Relaxed point defects in NbPt3 (I4/mmm)

Each is one defect in a periodic cell, named by the atoms that it adds and removes. Nearby atoms may have rearranged, and its site needn't be the most stable one. Unless it was free, the lattice is the bulk crystal's, which may come from another functional.

One Nb vacancy (Nb11Pt36), relaxed in r2SCAN:
47
Lattice="-5.9079 -5.9079 -4.0317 5.9079 -5.9079 -4.0317 3.9386 -3.9386 8.0635" pbc="T T T"
Pt -0.001 -9.841 -6.011
Pt -0.001 -11.81 -4.047
Nb 2.016 -9.794 -4.042
Pt 0 -7.861 -4.027
Pt 3.98 -7.831 -4.03
Nb -2.004 -5.907 -4.03
Nb 2.004 -5.909 -4.033
Pt 1.974 -11.816 -2.021
Pt 0.001 -9.846 -2.017
Pt 3.943 -9.838 -2.018
Pt -1.975 -7.876 -2.011
Pt 1.976 -7.87 -2.012
Pt 5.91 -7.863 -1.982
Pt -3.945 -5.898 -1.98
Pt 0 -5.908 -2.011
Pt 3.946 -5.894 -1.98
Pt -1.971 -3.936 -2.018
Pt 1.972 -3.935 -2.021
Nb 0.047 -11.861 0.005
Nb 3.939 -11.85 -0.002
Pt 1.978 -9.853 0.002
Pt 5.899 -9.858 -0.001
Nb -0.013 -7.895 0.014
Nb 3.952 -7.859 -0.014
Pt -1.96 -5.897 0.001
Pt 1.961 -5.902 -0.002
Nb 0 -3.904 0.002
Nb 3.892 -3.894 -0.005
Pt 1.93 -1.93 0.004
Pt 1.967 -11.82 2.021
Pt 5.909 -11.818 2.018
Pt -0.007 -9.861 1.98
Pt 7.884 -9.856 1.98
Pt 3.939 -9.847 2.011
Pt -1.971 -7.892 1.982
Pt 1.963 -7.884 2.012
Pt 5.914 -7.879 2.011
Pt -0.005 -5.916 2.018
Pt 3.937 -5.909 2.017
Pt 1.965 -3.938 2.021
Pt -0.041 -7.923 4.03
Pt 3.939 -7.894 4.027
Pt 7.916 -7.917 4.028
Nb 1.922 -5.96 4.042
Pt 3.939 -3.944 4.047
Nb 1.969 -1.969 4.032
Pt 3.939 -5.913 6.011
